Relaxed structures: Fm-3m Al(100) on Pnma Ir3Si4(100)

8 cells of Al(100) on 3 of Ir3Si4(100), with [011] along [001]; the film is strained by +2.9% and −1.6% in the plane and −0.5% along its normal. The learned potential PET-MAD placed the film on the substrate, for up to three pairs of terminations. DFT then relaxed up to 6 Å on each side of the interface, with the rest of the substrate held and the rest of the film rigid, and the same atoms of each slab alone.

The interface (Al48Ir36Si48), relaxed in r2SCAN+rVV10:
132
Lattice="0 5.7901 0 -11.073 0 0 0 0 43.2" pbc="T T F"
Si -10.154 0.451 6.72
Si -6.463 0.451 6.72
Si -2.772 0.451 6.72
Si -8.308 3.456 7.629
Si -4.617 3.456 7.629
Si -0.926 3.456 7.629
Ir -8.309 5.743 8.204
Ir -4.618 5.743 8.204
Ir -0.927 5.743 8.204
Ir -10.155 2.203 8.28
Ir -6.464 2.203 8.28
Ir -2.773 2.203 8.28
Si -10.155 4.491 9.215
Si -6.463 4.491 9.215
Si -2.772 4.491 9.215
Si -8.308 1.642 9.998
Si -4.617 1.642 9.998
Si -0.926 1.642 9.998
Ir -10.155 2.914 11.06
Ir -6.464 2.914 11.06
Ir -2.773 2.914 11.06
Ir -8.307 5.169 11.053
Ir -4.616 5.169 11.053
Ir -0.925 5.169 11.053
Si -10.152 0.644 11.622
Si -6.461 0.644 11.622
Si -2.77 0.644 11.622
Si -8.305 3.342 12.631
Si -4.614 3.342 12.631
Si -0.923 3.342 12.631
Si -8.305 0.152 13.405
Si -4.614 0.152 13.405
Si -0.923 0.152 13.405
Ir -10.15 1.764 13.75
Ir -6.459 1.764 13.75
Ir -2.768 1.764 13.75
Ir -8.305 4.026 14.934
Ir -4.614 4.026 14.934
Ir -0.923 4.026 14.934
Si -10.15 5.638 15.279
Si -6.459 5.638 15.279
Si -2.768 5.638 15.279
Si -10.15 2.448 16.054
Si -6.459 2.448 16.054
Si -2.768 2.448 16.054
Si -8.305 5.144 17.051
Si -4.614 5.144 17.051
Si -0.923 5.144 17.051
Ir -10.15 0.62 17.624
Ir -6.459 0.62 17.624
Ir -2.768 0.62 17.624
Ir -8.305 2.897 17.664
Ir -4.614 2.897 17.664
Ir -0.923 2.897 17.664
Si -10.15 4.149 18.68
Si -6.459 4.149 18.68
Si -2.768 4.149 18.68
Si -8.306 1.257 19.443
Si -4.618 1.256 19.442
Si -0.921 1.256 19.442
Ir -10.147 0 20.448
Ir -6.465 0 20.447
Ir -2.77 0.005 20.445
Ir -8.307 3.516 20.49
Ir -4.614 3.524 20.493
Ir -0.926 3.524 20.493
Si -10.16 2.247 21.068
Si -6.453 2.247 21.067
Si -2.77 2.252 21.061
Si -8.306 5.366 22.093
Si -4.612 5.376 22.08
Si -0.928 5.376 22.08
Si -8.306 2.724 22.795
Si -4.595 2.787 22.831
Si -0.945 2.788 22.831
Ir -10.164 1.191 23.18
Ir -6.45 1.19 23.179
Ir -2.77 1.22 23.181
Ir -8.305 4.606 24.351
Ir -4.631 4.73 24.36
Ir -0.911 4.731 24.36
Si -10.151 3.161 24.542
Si -6.462 3.158 24.542
Si -2.771 3.205 24.647
Al -2.773 0.356 25.634
Al -10.81 0.786 25.724
Al -5.81 0.782 25.722
Al -8.31 0.144 26.573
Al -8.307 3.163 26.552
Al -5.306 3.44 26.648
Al -0.234 3.445 26.648
Al -2.769 2.858 27.036
Al -4.23 1.292 28.448
Al -9.715 1.565 28.395
Al -6.899 1.564 28.394
Al -1.31 1.292 28.451
Al -9.71 4.459 28.557
Al -6.903 4.459 28.555
Al -4.132 4.428 28.728
Al -1.407 4.428 28.729
Al -8.306 0.109 30.532
Al -5.536 2.911 30.544
Al -2.77 2.87 30.546
Al -0.003 2.911 30.545
Al -8.306 2.967 30.499
Al -11.046 0.074 30.602
Al -5.566 0.074 30.601
Al -2.77 0.076 30.652
Al -9.69 1.491 32.603
Al -6.922 1.491 32.603
Al -4.154 1.491 32.603
Al -1.385 1.491 32.603
Al -9.69 4.386 32.603
Al -6.922 4.386 32.603
Al -4.154 4.386 32.603
Al -1.385 4.386 32.603
Al -8.31 0.043 34.605
Al -5.541 0.043 34.605
Al -2.773 0.043 34.605
Al -0.005 0.043 34.605
Al -8.31 2.938 34.605
Al -5.541 2.938 34.605
Al -2.773 2.938 34.605
Al -0.005 2.938 34.605
Al -9.694 1.487 36.625
Al -6.926 1.487 36.625
Al -4.158 1.487 36.625
Al -1.389 1.487 36.625
Al -9.694 4.383 36.625
Al -6.926 4.383 36.625
Al -4.158 4.383 36.625
Al -1.389 4.383 36.625

The strained slab of Fm-3m Al(100) alone (Al48), relaxed in r2SCAN+rVV10:
48
Lattice="0 5.7901 0 -11.073 0 0 0 0 24" pbc="T T F"
Al -8.306 0.078 6.901
Al -5.538 0.078 6.901
Al -2.77 0.078 6.901
Al -0.001 0.078 6.901
Al -8.306 2.973 6.901
Al -5.538 2.973 6.901
Al -2.77 2.973 6.901
Al -0.001 2.973 6.901
Al -9.69 1.526 8.902
Al -6.922 1.526 8.902
Al -4.154 1.526 8.902
Al -1.385 1.526 8.902
Al -9.69 4.421 8.902
Al -6.922 4.421 8.902
Al -4.154 4.421 8.902
Al -1.385 4.421 8.902
Al -8.305 0.078 10.968
Al -5.537 0.078 10.968
Al -2.769 0.078 10.968
Al -0.001 0.078 10.968
Al -8.305 2.974 10.968
Al -5.537 2.974 10.968
Al -2.769 2.974 10.968
Al -0.001 2.974 10.968
Al -9.689 1.526 13.005
Al -6.921 1.526 13.005
Al -4.152 1.526 13.005
Al -1.384 1.526 13.005
Al -9.689 4.421 13.005
Al -6.921 4.421 13.005
Al -4.152 4.421 13.005
Al -1.384 4.421 13.005
Al -8.308 0.079 15.006
Al -5.54 0.079 15.006
Al -2.772 0.079 15.006
Al -0.004 0.079 15.006
Al -8.308 2.974 15.006
Al -5.54 2.974 15.006
Al -2.772 2.974 15.006
Al -0.004 2.974 15.006
Al -9.693 1.523 17.026
Al -6.925 1.523 17.026
Al -4.156 1.523 17.026
Al -1.388 1.523 17.026
Al -9.693 4.418 17.026
Al -6.925 4.418 17.026
Al -4.156 4.418 17.026
Al -1.388 4.418 17.026

The interface (Al48Ir36Si48), relaxed in r2SCAN+rVV10:
132
Lattice="0 5.7901 0 -11.073 0 0 0 0 43.2" pbc="T T F"
Si -8.31 1.752 6.915
Si -4.619 1.752 6.915
Si -0.928 1.752 6.915
Ir -10.156 2.943 7.846
Ir -6.465 2.943 7.846
Ir -2.774 2.943 7.846
Ir -8.313 5.164 7.799
Ir -4.622 5.164 7.799
Ir -0.931 5.164 7.799
Si -10.158 0.625 8.24
Si -6.467 0.625 8.24
Si -2.776 0.625 8.24
Si -8.308 3.32 9.371
Si -4.617 3.32 9.371
Si -0.926 3.32 9.371
Si -8.307 0.152 10.085
Si -4.616 0.152 10.085
Si -0.925 0.152 10.085
Ir -10.152 1.72 10.474
Ir -6.461 1.72 10.474
Ir -2.77 1.72 10.474
Ir -8.306 4.027 11.65
Ir -4.615 4.027 11.65
Ir -0.924 4.027 11.65
Si -10.15 5.638 11.995
Si -6.459 5.638 11.995
Si -2.768 5.638 11.995
Si -10.15 2.448 12.769
Si -6.459 2.448 12.769
Si -2.768 2.448 12.769
Si -8.305 5.144 13.767
Si -4.614 5.144 13.767
Si -0.923 5.144 13.767
Ir -10.15 0.62 14.339
Ir -6.459 0.62 14.339
Ir -2.768 0.62 14.339
Ir -8.305 2.897 14.38
Ir -4.614 2.897 14.38
Ir -0.923 2.897 14.38
Si -10.15 4.149 15.396
Si -6.459 4.149 15.396
Si -2.768 4.149 15.396
Si -8.305 1.254 16.149
Si -4.614 1.254 16.149
Si -0.923 1.254 16.149
Ir -10.15 0.002 17.165
Ir -6.459 0.002 17.165
Ir -2.768 0.002 17.165
Ir -8.305 3.515 17.206
Ir -4.614 3.515 17.206
Ir -0.923 3.515 17.206
Si -10.15 2.249 17.778
Si -6.459 2.249 17.778
Si -2.768 2.249 17.778
Si -8.305 5.343 18.776
Si -4.614 5.343 18.776
Si -0.923 5.343 18.776
Si -8.304 2.735 19.541
Si -4.617 2.734 19.54
Si -0.919 2.734 19.54
Ir -10.144 1.134 19.914
Ir -6.464 1.134 19.914
Ir -2.768 1.117 19.874
Ir -8.305 4.602 21.089
Ir -4.626 4.659 21.066
Ir -0.909 4.659 21.066
Si -10.148 3.052 21.423
Si -6.461 3.052 21.423
Si -2.768 3.057 21.375
Si -2.767 0.404 22.162
Si -10.185 0.474 22.235
Si -6.422 0.473 22.234
Si -4.603 3.523 23.177
Si -0.931 3.522 23.177
Si -8.304 3.473 23.26
Ir -2.767 2.233 23.726
Ir -8.303 0.021 23.795
Ir -4.551 0.006 23.861
Ir -0.984 0.006 23.86
Ir -10.185 2.251 23.914
Ir -6.421 2.251 23.912
Si -10.174 4.536 24.578
Si -6.433 4.535 24.578
Si -2.767 4.383 24.808
Al -4.328 1.964 25.711
Al -1.203 1.964 25.71
Al -9.627 0.608 26.005
Al -6.974 0.613 26.001
Al -4.524 5.157 26.399
Al -1.009 5.159 26.399
Al -9.821 3.142 26.543
Al -6.779 3.144 26.545
Al -2.764 1.265 28.069
Al -2.764 4.116 28.246
Al -5.507 1.296 28.252
Al -0.02 1.296 28.253
Al -8.3 1.374 28.278
Al -8.301 4.389 28.369
Al -5.525 4.197 28.578
Al -0.002 4.196 28.575
Al -4.127 2.728 30.329
Al -1.399 2.728 30.329
Al -4.115 5.697 30.345
Al -1.41 5.697 30.344
Al -6.935 2.749 30.382
Al -9.664 2.75 30.381
Al -9.682 5.715 30.371
Al -6.916 5.715 30.372
Al -11.068 1.316 32.384
Al -8.299 1.316 32.384
Al -5.531 1.316 32.384
Al -2.763 1.316 32.384
Al -11.068 4.211 32.384
Al -8.299 4.211 32.384
Al -5.531 4.211 32.384
Al -2.763 4.211 32.384
Al -9.687 2.763 34.385
Al -6.919 2.763 34.385
Al -4.151 2.763 34.385
Al -1.382 2.763 34.385
Al -9.687 5.658 34.385
Al -6.919 5.658 34.385
Al -4.151 5.658 34.385
Al -1.382 5.658 34.385
Al -11.072 1.312 36.405
Al -8.303 1.312 36.405
Al -5.535 1.312 36.405
Al -2.767 1.312 36.405
Al -11.072 4.207 36.405
Al -8.303 4.207 36.405
Al -5.535 4.207 36.405
Al -2.767 4.207 36.405

The interface (Al48Ir36Si48), relaxed in r2SCAN+rVV10:
132
Lattice="0 5.7901 0 -11.073 0 0 0 0 43.2" pbc="T T F"
Si -8.304 2.576 6.885
Si -4.613 2.576 6.885
Si -0.922 2.576 6.885
Ir -10.151 1.188 7.224
Ir -6.46 1.188 7.224
Ir -2.769 1.188 7.224
Ir -8.306 4.546 8.28
Ir -4.615 4.546 8.28
Ir -0.924 4.546 8.28
Si -10.152 3.057 8.618
Si -6.46 3.057 8.618
Si -2.769 3.057 8.618
Si -10.149 0.388 9.388
Si -6.458 0.388 9.388
Si -2.767 0.388 9.388
Si -8.303 3.535 10.387
Si -4.612 3.535 10.387
Si -0.921 3.535 10.387
Ir -8.307 0.01 11.01
Ir -4.616 0.01 11.01
Ir -0.925 0.01 11.01
Ir -10.151 2.257 10.971
Ir -6.46 2.257 10.971
Ir -2.769 2.257 10.971
Si -10.15 4.536 12.015
Si -6.459 4.536 12.015
Si -2.768 4.536 12.015
Si -8.305 1.641 12.769
Si -4.614 1.641 12.769
Si -0.923 1.641 12.769
Ir -10.15 2.893 13.785
Ir -6.459 2.893 13.785
Ir -2.768 2.893 13.785
Ir -8.305 5.17 13.825
Ir -4.614 5.17 13.825
Ir -0.923 5.17 13.825
Si -10.15 0.646 14.398
Si -6.459 0.646 14.398
Si -2.768 0.646 14.398
Si -8.305 3.342 15.395
Si -4.614 3.342 15.395
Si -0.923 3.342 15.395
Si -8.305 0.152 16.17
Si -4.614 0.152 16.17
Si -0.923 0.152 16.17
Ir -10.15 1.764 16.515
Ir -6.459 1.764 16.515
Ir -2.768 1.764 16.515
Ir -8.305 4.026 17.699
Ir -4.614 4.026 17.699
Ir -0.923 4.026 17.699
Si -10.15 5.638 18.044
Si -6.459 5.638 18.044
Si -2.768 5.638 18.044
Si -10.15 2.448 18.818
Si -6.459 2.448 18.818
Si -2.768 2.448 18.818
Si -8.304 5.151 19.828
Si -4.615 5.151 19.828
Si -0.923 5.151 19.832
Ir -10.147 0.621 20.4
Ir -6.46 0.624 20.351
Ir -2.772 0.621 20.399
Ir -8.317 2.9 20.435
Ir -4.602 2.9 20.435
Ir -0.923 2.885 20.363
Si -6.46 4.121 21.438
Si -10.144 4.164 21.462
Si -2.776 4.164 21.462
Si -0.924 1.351 22.235
Si -8.361 1.308 22.255
Si -4.56 1.309 22.254
Ir -6.46 0.058 23.108
Ir -0.924 3.583 23.08
Ir -4.614 3.548 23.25
Ir -10.219 0.071 23.261
Ir -2.703 0.071 23.26
Ir -8.308 3.548 23.251
Si -6.46 2.264 24.023
Si -10.201 2.361 24.043
Si -2.721 2.362 24.041
Si -8.278 5.482 24.579
Si -4.643 5.48 24.58
Si -0.926 5.03 24.86
Al -7.885 3.29 26
Al -5.046 3.292 26.004
Al -10.445 0.693 26.129
Al -2.482 0.693 26.128
Al -10.612 3.414 26.447
Al -2.318 3.415 26.446
Al -7.8 0.607 26.737
Al -5.128 0.608 26.735
Al -0.928 1.959 28.318
Al -6.464 4.725 28.325
Al -9.255 2.062 28.421
Al -3.674 2.062 28.42
Al -9.263 4.881 28.36
Al -3.666 4.883 28.36
Al -0.928 4.985 28.359
Al -6.465 2.102 28.516
Al -10.615 0.576 30.415
Al -7.844 0.552 30.415
Al -5.087 0.552 30.415
Al -2.316 0.576 30.415
Al -10.643 3.476 30.428
Al -2.287 3.476 30.428
Al -7.868 3.495 30.462
Al -5.062 3.495 30.462
Al -9.233 2.02 32.451
Al -6.465 2.02 32.451
Al -3.697 2.02 32.451
Al -0.929 2.02 32.451
Al -9.233 4.915 32.451
Al -6.465 4.915 32.451
Al -3.697 4.915 32.451
Al -0.929 4.915 32.451
Al -10.621 0.572 34.453
Al -7.853 0.572 34.453
Al -5.085 0.572 34.453
Al -2.316 0.572 34.453
Al -10.621 3.467 34.453
Al -7.853 3.467 34.453
Al -5.085 3.467 34.453
Al -2.316 3.467 34.453
Al -9.237 2.017 36.473
Al -6.469 2.017 36.473
Al -3.701 2.017 36.473
Al -0.932 2.017 36.473
Al -9.237 4.912 36.473
Al -6.469 4.912 36.473
Al -3.701 4.912 36.473
Al -0.932 4.912 36.473
